Relaxed structures: amorphous SiO2/HfO2 with an oxide layer of 75% Tc and 25% Ti

Each slab has the added oxide between SiO2 below and HfO2 above. Learned potentials melted, quenched and relaxed it. DFT then relaxed only its middle, for up to 12 steps.

A slab (Hf24O121Si24Tc6Ti2), relaxed in r2SCAN:
177
Lattice="10.5 0 0 0 10.5 0 0 0 31" pbc="T T F"
O 7.008 1.477 5.011
O 7.602 4.289 5.043
O 7.91 9.407 5.096
O 3.692 1.853 5.211
O 3.615 4.779 5.311
O 8.846 6.849 5.269
O 2.352 7.379 5.386
O 5.194 10.15 5.415
O 0.074 8.82 5.619
O 2.514 9.981 5.713
Si 6.789 10.482 5.655
Si 7.038 2.917 5.78
Si 9.007 8.393 5.822
Si 7.943 5.652 5.916
Si 3.836 0.393 5.965
Si 3.943 3.288 5.965
Si 2.973 6.073 6.134
Si 1.629 8.667 6.107
O 6.534 6.389 6.228
O 5.534 3.272 6.321
O 8.116 2.613 6.946
O 1.665 5.462 6.885
O 4.109 6.675 7.14
O 2.869 3.189 7.195
O 8.678 5.124 7.28
O 6.96 10.434 7.276
O 8.649 8.45 7.42
O 0.127 3.354 7.499
O 3.984 0.674 7.57
Si 5.672 6.67 7.559
Si 1.584 4.051 7.663
O 1.655 8.47 7.733
Si 9.042 3.619 7.794
Si 7.398 9.168 8.196
O 6.181 8.06 8.255
O 5.913 5.393 8.527
Si 4.159 1.425 9.026
O 4.545 3.047 9.071
O 8.668 3.612 9.349
O 1.696 4.077 9.319
Si 1.782 8.252 9.299
Si 5.081 4.489 9.569
O 7.855 9.47 9.684
O 2.788 1.067 9.831
O 3.361 8.156 9.833
O 1.175 6.851 9.865
O 5.371 0.837 9.954
O 0.866 9.388 9.992
O 3.916 5.513 10.062
O 8.255 1.374 10.539
Si 8.943 2.807 10.719
O 6.101 4.331 10.784
Si 3.845 6.941 10.816
O 0.02 2.689 10.88
Si 1.288 3.697 10.857
Si 8.049 10.353 11.015
Si 2.579 1.146 11.469
Si 1.229 6.624 11.494
Si 5.475 0.85 11.601
O 2.394 2.775 11.648
O 5.303 7.211 11.558
Si 0.418 9.476 11.561
O 0.846 5.064 11.661
O 9.37 9.865 11.781
O 6.669 10.273 11.892
O 8.245 3.561 11.978
O 2.778 6.77 12.003
O 1.407 0.178 12.064
O 3.968 0.595 12.133
Si 6.646 3.658 12.123
O 0.516 7.936 12.155
O 5.915 2.257 12.289
O 7.896 7.036 12.629
Tc 6.325 6.623 12.976
O 6.252 4.808 13.27
O 0.394 3.176 13.933
O 8.266 1.321 14.137
O 5.78 7.339 14.371
O 7.995 9.156 14.528
O 5.785 0.279 14.618
Tc 7.417 0.149 15.026
O 4.071 2.793 15.488
Tc 0.383 2.988 15.605
O 0.76 1.392 15.973
O 9.29 3.393 16.209
O 1.563 4.079 16.297
O 2.038 8.968 16.275
O 6.558 3.241 16.407
O 7.629 0.37 16.805
O 7.792 7.563 16.811
Tc 4.893 2.931 16.924
O 2.7 6.442 17.229
Tc 2.605 8.113 17.575
O 4.674 1.476 17.766
O 4.071 4.223 17.79
O 8.333 5.331 17.898
Hf 8.057 3.383 17.989
O 4.128 8.753 18.096
Ti 1.784 4.56 18.31
Tc 7.561 6.927 18.323
O 9.247 1.814 18.419
O 5.987 6.013 18.359
O 9.373 9.144 18.481
Ti 8.435 0.121 18.564
O 0.293 5.417 18.573
O 1.232 2.96 18.854
O 6.322 3.067 18.917
O 1.476 8.298 18.863
O 6.708 8.27 19.109
O 6.921 0.297 19.702
Hf 4.765 5.187 19.821
O 8.839 7.011 19.761
O 2.622 5.268 19.898
O 8.811 3.732 19.999
O 4.16 0.127 20.223
Hf 5.339 1.794 20.219
O 4.021 3.282 20.191
O 9.515 0.25 20.303
Hf 10.36 2.213 20.282
O 4.311 7.142 20.341
Hf 10.227 8.7 20.398
Hf 5.262 8.942 20.398
Hf 10.055 5.458 20.5
O 6.183 4.79 21.108
O 1.525 1.613 21.22
O 0.704 6.929 21.175
O 1.489 9.241 21.212
O 0.663 3.948 21.273
Hf 2.599 3.552 21.625
Hf 2.676 7.154 21.628
Hf 2.762 0.16 21.748
Hf 7.917 0.154 21.724
O 6.602 1.92 21.723
Hf 7.67 3.729 21.791
O 6.488 9.286 21.805
O 9.137 2.017 22.112
O 9.214 9.043 22.106
O 3.871 1.905 22.225
O 8.955 5.258 22.189
O 3.534 5.361 22.196
O 3.843 8.839 22.158
O 7.872 0.143 23.834
O 2.622 0.16 23.835
O 7.872 3.644 23.829
O 2.623 3.654 23.828
O 7.872 7.147 23.832
O 2.622 7.162 23.832
O 5.151 0.151 24.027
O 10.401 0.153 24.03
O 5.151 3.651 24.024
O 10.401 3.651 24.03
O 5.151 7.154 24.026
O 10.399 7.156 24.032
Hf 4.036 1.902 24.313
Hf 9.287 1.901 24.316
Hf 4.039 5.403 24.31
Hf 9.289 5.4 24.315
Hf 4.035 8.903 24.317
Hf 9.285 8.903 24.319
Hf 6.621 0.146 25.419
Hf 1.372 0.156 25.422
Hf 6.624 3.646 25.414
Hf 1.377 3.654 25.416
Hf 6.622 7.147 25.417
Hf 1.374 7.157 25.419
O 0.226 1.906 25.846
O 2.67 1.909 25.79
O 5.475 1.899 25.841
O 7.916 1.895 25.787
O 0.232 5.405 25.841
O 2.672 5.406 25.782
O 5.479 5.4 25.838
O 7.921 5.391 25.787
O 0.224 8.908 25.848
O 2.667 8.908 25.792
O 5.474 8.899 25.845
O 7.916 8.892 25.793

A slab (Hf24O121Si24Tc6Ti2), relaxed in r2SCAN:
177
Lattice="10.5 0 0 0 10.5 0 0 0 32" pbc="T T F"
O 9.705 2.914 5.542
O 0.666 5.363 5.46
O 2.442 7.147 5.829
O 4.953 0.424 5.9
O 10.183 0.298 5.969
O 7.594 1.298 5.98
O 0.193 8.203 6.066
O 2.316 9.972 6.066
Si 9.18 1.547 6.318
Si 10.303 4.247 6.275
O 4.221 5.457 6.308
Si 0.956 6.766 6.283
O 5.508 2.968 6.436
O 4.506 8.368 6.528
Si 0.749 9.684 6.532
Si 6.073 1.426 6.582
O 6.653 5.391 6.573
Si 3.874 9.891 6.603
O 9.153 5.271 6.734
Si 3.725 6.947 6.765
Si 5.353 4.503 6.953
O 0.578 3.699 7.597
Si 7.882 5.614 7.579
O 9.308 1.839 7.917
O 0.909 6.389 7.882
O 6.154 0.969 8.148
O 7.91 7.113 8.229
O 0.769 9.697 8.165
O 3.804 10.355 8.167
O 3.369 6.848 8.362
O 5.13 4.514 8.574
Si 10.492 2.656 8.692
O 7.689 4.542 8.8
Si 4.909 0.551 9.117
O 1.204 1.643 9.07
Si 2.011 6.292 9.068
Si 1.018 0.076 9.507
Si 6.321 4.735 9.695
O 1.892 4.85 9.76
Si 8.053 6.983 9.832
O 4.335 1.828 10.023
O 9.764 3.262 9.977
O 1.746 7.412 10.21
O 5.519 10.006 10.238
O 6.661 6.215 10.323
O 9.415 6.196 10.292
O 2.28 9.986 10.356
O 8.21 8.438 10.479
O 10.254 10.491 10.53
O 5.952 3.717 10.88
Si 2.436 8.543 11.108
Si 4.564 2.931 11.229
Si 1.848 4.459 11.348
O 4.004 8.229 11.383
O 3.406 4.051 11.548
Si 9.874 3.149 11.587
Si 5.278 9.206 11.64
O 0.999 3.151 11.794
Si 9.816 5.924 11.854
O 0.949 5.685 12.043
Si 9.908 0.331 12.083
Si 8.154 8.432 12.105
O 9.223 1.802 12.156
O 9.192 4.465 12.233
O 6.543 8.433 12.325
O 1.618 8.606 12.519
O 9.025 7.132 12.646
O 4.749 2.268 12.69
O 8.828 9.775 12.668
O 4.859 10.229 12.809
O 0.726 0.371 13.002
Si 4.524 1.026 13.666
Tc 1.956 9.77 14.005
O 2.955 0.833 14.162
O 3.217 8.723 14.408
O 5.401 1.192 15.011
O 8.625 4.359 15.066
O 0.91 9.533 15.274
O 2.052 5.404 15.701
O 9.716 1.181 15.792
O 8.341 6.855 16.162
Tc 8.589 5.224 16.505
O 7.489 10.035 16.605
Ti 5.861 0.674 16.675
O 7.432 1.89 16.975
Tc 8.886 0.562 17.087
Tc 2.106 6.359 17.07
O 3.586 7.264 17.15
O 0.769 7.468 17.131
O 4.706 9.947 17.162
O 10.072 4.99 17.319
O 4.04 4.08 17.52
O 7.295 4.553 17.559
O 9.934 9.77 17.699
O 5.384 1.832 18.267
O 6.048 7.507 18.468
O 2.27 9.15 18.45
O 9.125 1.547 18.624
O 2.055 5.512 18.565
O 2.695 2.037 18.701
Hf 4.301 8.709 18.713
Hf 7.277 2.923 18.791
Ti 0.667 8.705 18.811
Tc 4.048 3.117 18.881
O 8.517 6.903 19.161
O 6.031 9.638 19.526
Tc 7.251 8.064 19.664
O 5.659 3.585 19.836
O 0.662 7.275 20.031
O 8.412 9.405 19.965
O 3.4 4.237 20.224
O 8.135 4.157 20.244
O 0.545 9.884 20.345
O 3.834 7.331 20.361
O 3.748 9.923 20.388
O 7.387 1.549 20.492
O 0.474 1.893 20.552
O 4.031 1.837 20.709
O 0.562 4.74 20.677
Hf 9.374 5.766 20.739
Hf 9.308 0.725 20.819
Hf 2.268 5.987 20.777
Hf 2.198 0.87 20.858
Hf 5.601 0.608 20.969
O 6.716 7.488 21.139
O 9.424 7.247 22.007
Hf 3.755 8.639 22.038
Hf 0.437 3.281 22.106
Hf 7.407 3.336 22.08
Hf 4.137 3.41 22.125
Hf 0.32 8.552 22.071
O 9.165 2.194 22.241
O 2.09 7.427 22.244
O 2.224 2.24 22.32
O 5.792 2.092 22.419
O 5.455 9.816 22.422
O 2.243 10.006 22.439
O 9.501 10.086 22.447
O 5.745 4.644 22.486
O 9.175 4.683 22.507
O 2.43 4.799 22.476
O 0.48 3.549 24.176
O 3.983 3.547 24.171
O 7.482 3.551 24.17
O 0.489 8.8 24.157
O 3.983 8.798 24.168
O 7.482 8.8 24.161
O 0.487 0.829 24.354
O 3.988 0.825 24.367
O 7.484 0.828 24.362
O 0.488 6.074 24.36
O 3.986 6.074 24.361
O 7.486 6.078 24.359
Hf 5.736 4.961 24.65
Hf 2.235 10.211 24.646
Hf 9.236 10.215 24.64
Hf 2.237 4.959 24.654
Hf 9.235 4.963 24.655
Hf 5.736 10.212 24.652
Hf 0.489 7.551 25.744
Hf 7.487 7.55 25.747
Hf 0.485 2.294 25.756
Hf 3.987 2.297 25.756
Hf 7.486 2.299 25.754
Hf 3.987 7.545 25.751
O 2.235 3.591 26.13
O 5.734 3.592 26.125
O 9.229 3.595 26.132
O 2.23 8.843 26.121
O 5.739 8.84 26.124
O 9.237 8.846 26.111
O 2.232 1.149 26.175
O 5.739 1.149 26.182
O 9.238 1.151 26.172
O 2.238 6.401 26.176
O 5.737 6.399 26.174
O 9.238 6.406 26.174

A slab (Hf24O121Si24Tc6Ti2), relaxed in r2SCAN:
177
Lattice="10.5 0 0 0 10.5 0 0 0 32" pbc="T T F"
O 9.567 7.525 5.323
O 6.724 8.22 5.301
O 1.742 6.793 5.778
O 4.538 7.1 5.822
Si 8.147 7.855 6.091
Si 5.357 8.448 6.24
Si 0.199 6.823 6.301
O 7.968 3.675 6.471
O 10.166 5.298 6.55
Si 3.17 6.574 6.551
O 4.016 9.436 6.582
O 6.979 1.038 6.763
O 5.403 3.307 6.751
O 3.407 5.007 6.802
O 7.877 6.436 6.935
O 8.493 9.266 6.873
Si 6.842 2.643 7.099
Si 8.683 5.002 7.157
O 6.141 8.973 7.597
Si 7.304 10.127 7.584
Si 4.506 4.257 7.718
O 0.11 7.643 7.703
O 3.148 7.397 7.955
Si 3.329 9.028 8.03
O 1.824 9.548 8.28
O 5.345 5.358 8.631
O 6.963 2.756 8.709
O 3.683 3.305 8.729
O 8.854 4.557 8.73
Si 0.592 8.653 8.867
O 7.638 0.006 9.111
O 4.172 9.455 9.346
O 9.391 1.949 9.356
Si 8.348 3.175 9.431
O 10.077 9.801 9.35
Si 9.041 0.419 9.825
Si 3.154 3.801 10.21
Si 5.449 5.71 10.213
O 0.926 7.758 10.154
O 1.744 4.674 10.255
O 4.972 7.213 10.38
O 6.971 5.698 10.789
Si 4.389 8.644 10.761
O 4.378 4.675 10.891
O 8.048 3.393 10.988
O 2.867 2.496 11.116
O 8.926 0.486 11.421
O 9.689 5.342 11.418
Si 8.126 4.886 11.604
Si 0.798 5.021 11.579
O 3.009 8.448 11.569
Si 1.514 7.871 11.656
O 5.396 9.289 11.842
O 1.427 6.366 12.246
Si 2.054 2.482 12.524
O 0.955 3.69 12.511
O 0.691 8.928 12.547
O 1.369 1.033 12.67
Si 8.55 0.686 12.974
O 7.64 4.825 13.15
O 4.634 0.754 13.302
Si 5.667 10.02 13.252
O 7.215 10.382 13.258
O 8.273 2.208 13.457
Si 0.763 10.253 13.469
O 3.099 2.79 13.722
O 9.745 0.109 13.884
Ti 7.369 3.47 14.325
Si 4.31 1.935 14.371
O 5.7 2.739 14.558
O 5.521 9.234 14.668
O 1.634 9.977 14.791
O 0.451 5.434 15.105
O 3.84 6.447 15.167
O 8.479 6.607 15.314
O 8.596 3.814 15.706
O 6.177 4.969 15.668
O 3.75 1.286 15.761
Tc 9.476 5.397 15.925
O 3.614 4.103 16.187
Ti 2.659 10.38 16.22
Tc 5.004 6.018 16.28
Si 5.402 9.11 16.277
O 1.022 3.077 16.509
O 5.948 7.527 16.482
O 9.904 8.512 16.53
O 3.819 9.034 16.591
Tc 2.353 3.731 17.294
O 6.187 9.982 17.352
O 9.745 5.686 17.567
O 1.77 0.018 17.742
O 4.573 5.756 17.967
Tc 9.273 8.767 18.048
O 8.678 10.364 18.035
O 1.996 5.202 18.163
O 7.892 7.713 18.311
O 2.922 2.6 18.46
O 5.335 1.674 18.997
Hf 6.635 0.283 19.218
O 2.921 8.025 19.232
O 0.103 8.533 19.161
O 10.336 3.347 19.381
Hf 1.903 9.649 19.543
O 8.183 1.81 19.552
Hf 3.305 6.172 19.674
O 0.125 0.616 19.936
Hf 6.945 7.589 20.245
O 5.56 9.303 20.229
Tc 9.81 2.082 20.351
Hf 4.066 2.375 20.361
O 3.094 4.188 20.415
O 2.865 0.721 20.483
O 5.15 6.358 20.522
O 8.156 9.287 20.526
O 8.324 6.338 20.755
O 5.765 3.493 21.198
O 6.108 1.015 21.345
O 1.961 6.268 21.29
O 8.551 3.595 21.432
O 1.712 9.247 21.577
O 0.626 2.485 21.717
O 8.704 1.23 21.848
Tc 7.156 2.563 21.837
Hf 2.007 4.202 22.166
O 6.505 7.808 22.237
O 3.103 2.505 22.321
Hf 5.356 9.566 22.289
Hf 8.941 9.688 22.377
Hf 1.959 0.78 22.459
Hf 8.997 6.033 22.566
Hf 5.276 6.197 22.625
O 10.005 7.821 22.581
Hf 1.851 7.636 22.706
O 3.907 7.845 22.674
O 0.225 5.065 22.999
O 3.589 5.11 23.093
O 7.096 5.358 23.095
O 7.135 10.034 23.149
O 3.671 10.415 23.093
O 0.164 10.479 23.121
O 6.988 2.631 23.469
O 1.868 1.219 24.736
O 5.38 1.22 24.733
O 8.873 1.226 24.733
O 1.877 6.468 24.728
O 5.372 6.471 24.73
O 8.872 6.473 24.728
O 1.874 3.939 24.924
O 5.373 3.941 24.921
O 8.873 3.946 24.928
O 1.871 9.191 24.925
O 5.372 9.193 24.93
O 8.872 9.196 24.924
Hf 0.124 5.057 25.211
Hf 3.623 5.057 25.211
Hf 7.122 5.059 25.211
Hf 0.122 10.311 25.217
Hf 3.622 10.305 25.216
Hf 7.122 10.311 25.218
Hf 1.872 2.472 26.319
Hf 5.374 2.474 26.315
Hf 8.873 2.473 26.32
Hf 1.871 7.719 26.314
Hf 5.372 7.72 26.317
Hf 8.871 7.723 26.313
O 0.12 1.177 26.694
O 3.625 1.176 26.685
O 7.127 1.179 26.693
O 0.124 3.62 26.742
O 3.623 3.618 26.741
O 7.12 3.621 26.74
O 0.125 6.427 26.682
O 3.623 6.424 26.686
O 7.121 6.427 26.685
O 0.12 8.868 26.741
O 3.619 8.867 26.744
O 7.122 8.869 26.743

A slab (Hf24O121Si24Tc6Ti2), relaxed in r2SCAN:
177
Lattice="10.5 0 0 0 10.5 0 0 0 32" pbc="T T F"
O 8.241 4.316 5.465
O 5.349 4.508 5.597
O 0.232 5.026 5.584
O 10.277 2.437 5.986
O 2.716 5.594 5.998
O 0.695 7.567 6.054
Si 9.689 3.949 6.17
O 0.072 10.287 6.233
Si 6.854 4.629 6.279
O 8.18 1.117 6.427
Si 1.188 6.043 6.402
O 2.595 9.152 6.413
Si 3.985 4.705 6.523
O 5.634 1.477 6.646
Si 0.996 9.025 6.721
Si 9.772 1.103 6.785
O 3.477 3.138 6.761
O 6.851 6.189 6.789
O 5.046 8.304 7.226
Si 7.044 1.832 7.341
O 6.988 3.467 7.431
Si 4.295 1.884 7.459
Si 3.743 9.258 7.562
Si 5.669 6.847 7.729
O 3.729 0.395 7.776
O 9.613 4.097 7.797
O 4.532 5.652 7.773
O 0.929 5.877 8.013
O 0.747 9.041 8.332
O 9.845 1.242 8.436
O 7.288 1.22 8.837
O 4.702 2.615 8.843
Si 10.188 5.199 8.836
O 3.22 8.6 8.956
O 8.946 6.193 9.12
O 6.398 7.083 9.154
Si 8.698 1.405 9.626
Si 1.719 8.787 9.587
Si 7.644 6.534 10.007
O 0.488 4.533 10.124
O 1.108 7.493 10.341
Si 4.436 2.83 10.415
O 8.48 2.84 10.404
O 3.187 3.909 10.551
O 1.715 9.98 10.678
O 8.968 0.289 10.759
O 7.351 5.22 10.869
O 7.938 7.751 11.012
O 4.002 1.415 11.092
O 5.841 3.219 11.126
Si 1.752 4.39 11.15
Si 7.394 3.677 11.311
Si 0.981 7.117 11.916
O 1.901 5.781 12.009
Si 1.556 9.963 12.305
Si 9.178 0.137 12.37
O 1.394 3.334 12.374
O 9.958 6.797 12.375
Si 8.578 7.655 12.477
O 0.249 0.312 12.703
Si 4.059 1.066 12.675
O 1.496 8.396 12.758
O 7.854 3.647 12.869
O 8.831 9.159 12.907
O 2.792 0.143 13.035
O 5.365 0.144 13.064
O 8.241 1.155 13.148
O 4.051 2.424 13.525
O 7.48 7.003 13.483
Si 7.989 2.487 14.042
Tc 1.748 3.899 14.126
O 3.278 4.643 14.413
O 0.64 5.064 14.536
O 5.053 8.179 14.606
Tc 5.546 9.792 14.731
O 6.535 2.437 14.767
Ti 4.946 3.345 14.893
O 5.85 5.156 14.928
O 9.172 2.624 15.115
O 8.757 5.42 15.134
Tc 7.27 6.178 15.132
O 1.527 2.606 15.16
O 7.162 9.845 15.172
O 1.964 9.514 15.59
O 4.614 0.065 15.875
O 9.808 10.392 16.145
O 4.146 2.889 16.332
O 7.244 7.43 16.253
O 0.117 7.714 16.442
Tc 0.65 9.292 16.627
Ti 9.656 1.715 16.733
O 2.387 5.893 17.069
O 7.336 5.058 17.16
O 9.926 4.536 17.544
O 0.553 1.655 17.751
O 8.29 1.805 17.885
O 4.104 7.503 18.238
Hf 3.737 2.735 18.325
Tc 8.62 5.248 18.339
O 8.807 6.911 18.273
O 1.147 9.553 18.266
O 5.74 1.804 18.426
O 4.586 4.763 18.353
Tc 3.31 6.031 18.46
O 2.106 3.759 18.827
O 3.29 0.947 19.025
Si 7.199 2.232 18.989
O 7.331 3.858 19.29
O 6.163 9.537 19.33
Hf 0.679 0.742 19.748
O 2.173 6.162 19.846
O 9.547 10.165 19.95
Hf 5.019 0.465 19.993
O 9.593 5.22 20.062
O 9.935 2.49 20.217
O 4.573 2.966 20.316
Hf 0.868 4.007 20.363
O 4.658 6.175 20.446
O 7.22 1.656 20.54
O 4.049 9.2 20.472
O 7.166 6.342 20.628
Hf 5.838 8.055 20.625
Hf 5.898 4.588 20.723
O 1.738 2.193 20.953
O 1.33 10.148 21.284
O 7.214 8.976 21.683
Hf 9.077 9.469 21.724
Hf 8.703 2.53 21.82
Hf 3.37 2.694 21.937
O 2.151 4.451 21.873
Hf 8.73 5.847 21.858
Hf 3.238 6.171 21.94
O 7.398 4.178 22.019
Hf 2.897 9.341 22.04
O 4.291 0.816 22.104
O 2.013 7.618 22.231
O 9.955 4.197 22.338
O 9.69 7.606 22.264
O 4.683 4.348 22.411
O 4.697 7.744 22.44
O 9.565 0.818 22.453
O 3.45 2.512 24.036
O 8.699 2.506 24.037
O 3.449 6.007 24.036
O 8.698 6.01 24.036
O 3.448 9.506 24.035
O 8.698 9.508 24.037
O 0.729 2.507 24.232
O 5.978 2.507 24.234
O 0.727 6.003 24.233
O 5.977 6.009 24.231
O 0.725 9.506 24.233
O 5.978 9.508 24.233
Hf 4.866 0.757 24.517
Hf 10.114 0.757 24.519
Hf 4.864 4.258 24.519
Hf 10.114 4.255 24.519
Hf 4.864 7.758 24.518
Hf 10.113 7.754 24.518
Hf 2.202 2.506 25.622
Hf 7.451 2.507 25.623
Hf 2.201 6.004 25.622
Hf 7.45 6.008 25.621
Hf 2.2 9.505 25.62
Hf 7.452 9.507 25.623
O 1.056 0.757 26.045
O 3.498 0.759 25.988
O 6.306 0.757 26.048
O 8.748 0.76 25.994
O 1.054 4.255 26.049
O 3.497 4.26 25.994
O 6.304 4.259 26.046
O 8.745 4.258 25.991
O 1.057 7.755 26.043
O 3.498 7.757 25.993
O 6.307 7.76 26.045
O 8.749 7.757 25.994

A slab (Hf24O121Si24Tc6Ti2), relaxed in r2SCAN:
177
Lattice="10.5 0 0 0 10.5 0 0 0 32" pbc="T T F"
O 6.974 1.133 5.419
O 1.548 0.157 5.643
O 4.211 0.313 5.599
O 9.504 0.503 5.609
O 8.792 3.213 5.609
Si 8.408 1.641 6.008
O 10.424 8.464 6.137
Si 5.689 0.572 6.269
Si 2.854 0.858 6.315
O 9.564 5.928 6.257
Si 0.152 10.073 6.302
O 3.076 2.492 6.39
O 7.142 5.053 6.535
Si 8.686 4.574 6.554
O 6.045 9.573 6.764
Si 9.586 7.378 7.034
O 8.088 7.968 7.133
O 4.683 4.481 7.152
O 5.433 1.809 7.306
Si 4.251 2.934 7.452
O 8.391 1.663 7.642
Si 5.97 5.375 7.599
O 5.741 6.997 7.678
Si 6.633 8.383 7.676
O 2.651 0.529 7.925
O 0.215 10.229 7.938
O 0.504 2.255 7.98
O 9.149 4.119 8.048
Si 9.465 2.589 8.444
Si 1.196 0.878 8.559
O 10.138 7.206 8.567
O 3.826 2.789 8.991
O 6.43 4.784 9.035
O 6.766 9.087 9.119
O 9.398 2.215 10.023
Si 9.994 6.9 10.138
O 1.182 0.982 10.165
O 2.133 4.322 10.312
Si 3.47 3.436 10.407
O 10.197 5.307 10.445
Si 6.28 9.704 10.524
Si 6.221 4.506 10.631
O 4.778 10.367 10.55
O 8.546 7.386 10.651
O 4.64 4.402 10.922
O 7.273 0.43 10.951
O 0.613 7.665 11.049
Si 0.067 1.76 11.073
O 6.926 3.121 11.124
O 3.313 2.145 11.349
Si 0.882 4.595 11.298
O 6.724 5.757 11.49
O 6.343 8.454 11.568
Si 4.164 0.833 11.73
Si 7.365 7.201 11.749
O 0.472 3.128 11.845
Si 6.927 1.703 11.923
O 10.182 0.699 12.219
O 5.457 1.402 12.533
O 1.275 5.595 12.503
Si 1.062 7.204 12.555
O 3.15 10.473 12.607
O 2.413 7.971 12.983
O 7.991 1.676 13.155
O 7.922 7.205 13.259
Si 9.199 0.653 13.499
O 10.441 7.567 13.652
Si 2.686 9.395 13.69
O 8.745 9.637 13.748
Si 8.98 8.071 14.107
O 1.337 9.954 14.403
O 5.545 5.992 14.588
O 3.004 5.057 14.661
O 3.861 9.267 14.775
O 9.959 1.15 14.892
O 5.59 0.833 15.185
O 6.346 8.634 15.185
Tc 4.288 5.557 15.618
O 8.857 7.895 15.712
Tc 5.322 9.808 15.802
Tc 0.823 0.45 15.944
O 2.145 1.448 15.919
O 9.872 5.641 16.491
O 4.799 4.296 16.604
O 3.819 7.017 16.649
O 1.097 9.323 16.776
O 7.261 6.141 17.006
O 1.863 4.601 17.1
O 6.869 10.155 17.117
Tc 8.813 6.714 17.202
O 4.325 9.661 17.29
O 0.175 0.846 17.542
O 4.54 1.778 17.939
O 9.064 8.53 18.098
Ti 3.907 7.982 18.208
O 10.118 3.602 18.276
Tc 1.245 3.98 18.522
Ti 7.385 9.613 18.649
Hf 0.307 9.464 18.719
O 2.099 2.475 18.816
O 5.913 8.316 18.828
O 2.208 8.271 18.931
O 9.115 6.279 18.955
O 8.971 0.127 19.323
O 5.979 3.404 19.399
O 4.153 6.553 19.352
Tc 5.171 1.936 19.457
O 6.444 0.707 19.584
O 1.446 5.292 19.724
O 0.858 0.23 20.336
O 4.014 0.684 20.509
O 0.246 8.176 20.514
Hf 9.422 1.594 20.615
O 8.02 2.915 20.594
O 3.854 3.092 20.591
O 7.596 8.544 20.637
Hf 5.734 7.308 20.659
O 0.536 2.857 20.756
Hf 2.619 6.971 20.797
O 4.042 8.552 20.824
Hf 2.297 1.684 20.942
Hf 9.026 7.046 20.875
O 7.201 5.928 21.132
O 4.432 6.084 21.686
O 9.545 5.44 21.924
O 9.282 0.264 22.115
Hf 7.694 4.137 22.069
O 2.129 5.446 22.143
Hf 0.604 9.471 22.142
Hf 3.998 4.263 22.221
Hf 4.221 9.903 22.233
Hf 0.568 4.212 22.262
Hf 7.511 9.706 22.323
O 2.304 0.247 22.419
O 5.958 0.381 22.37
O 2.129 8.134 22.541
O 5.847 3.455 22.619
O 5.886 8.29 22.622
O 2.329 2.924 22.671
O 9.351 2.986 22.749
O 9.306 8.21 22.67
O 0.576 4.149 24.323
O 4.069 4.15 24.32
O 7.58 4.147 24.323
O 0.575 9.398 24.316
O 4.072 9.397 24.315
O 7.58 9.397 24.317
O 0.573 1.621 24.518
O 4.071 1.62 24.515
O 7.576 1.62 24.513
O 0.572 6.868 24.516
O 4.074 6.869 24.516
O 7.573 6.868 24.512
Hf 2.322 2.736 24.807
Hf 5.823 2.734 24.799
Hf 9.325 2.738 24.805
Hf 2.322 7.983 24.798
Hf 5.824 7.984 24.8
Hf 9.323 7.986 24.798
Hf 0.573 0.146 25.904
Hf 4.072 0.145 25.902
Hf 7.575 0.149 25.902
Hf 0.572 5.398 25.909
Hf 4.072 5.398 25.907
Hf 7.573 5.4 25.906
O 2.322 1.291 26.333
O 5.824 1.293 26.325
O 9.323 1.295 26.332
O 2.325 4.102 26.283
O 5.82 4.103 26.271
O 9.328 4.103 26.282
O 2.322 6.545 26.33
O 5.824 6.545 26.333
O 9.319 6.547 26.33
O 2.325 9.349 26.272
O 5.824 9.352 26.271
O 9.326 9.352 26.273
